Relaxed structures from a DFT study of the gas-phase reaction HfCl4 + Si(O)(OSiH3)2 → Hf(OSiCl(OSiH3)2)Cl3; second reactant: a molecular model of a silanone, surface modeled: silica

They can include metastable forms and fragments. Learned potentials proposed many of the starting structures.

A free molecule (4 Cl, 6 H, 1 Hf, 3 O and 3 Si atoms, singlet), relaxed in ωB97X-D3(BJ):
17
pbc="F F F"
Hf -1.832 -0.26 1.202
Cl -3.384 -1.953 0.816
Cl -2.127 1.475 -0.335
Cl -2.12 0.453 3.403
O -0.066 -0.953 0.936
Si 1.304 -0.759 0.075
Cl 2.706 -2.054 0.744
O 1.007 -1.052 -1.481
Si -0.294 -1.26 -2.468
H -1.507 -1.442 -1.628
H -0.461 -0.064 -3.325
H -0.078 -2.469 -3.295
O 1.834 0.753 0.27
Si 1.367 2.103 1.084
H 2.442 2.51 2.018
H 0.138 1.787 1.864
H 1.07 3.185 0.12

The reactants' complex (4 Cl, 6 H, 1 Hf, 3 O and 3 Si atoms, singlet), relaxed in ωB97X-D3(BJ):
17
pbc="F F F"
Hf -1.294 0.098 1.177
Cl -3.405 -0.111 0.247
Cl -0.557 2.268 -0.122
Cl -0.906 -1.968 2.179
Cl -1.567 1.498 3.03
O 0.549 0.907 -2.799
Si 0.636 0.857 -1.289
O 1.998 0.88 -0.392
Si 2.136 0.867 1.235
H 2.283 2.222 1.8
H 0.851 0.31 1.797
H 3.198 -0.063 1.662
O -0.249 -0.462 -0.621
Si -0.81 -1.599 -1.792
H -1.45 -2.636 -0.955
H -1.788 -0.939 -2.671
H 0.377 -2.128 -2.486
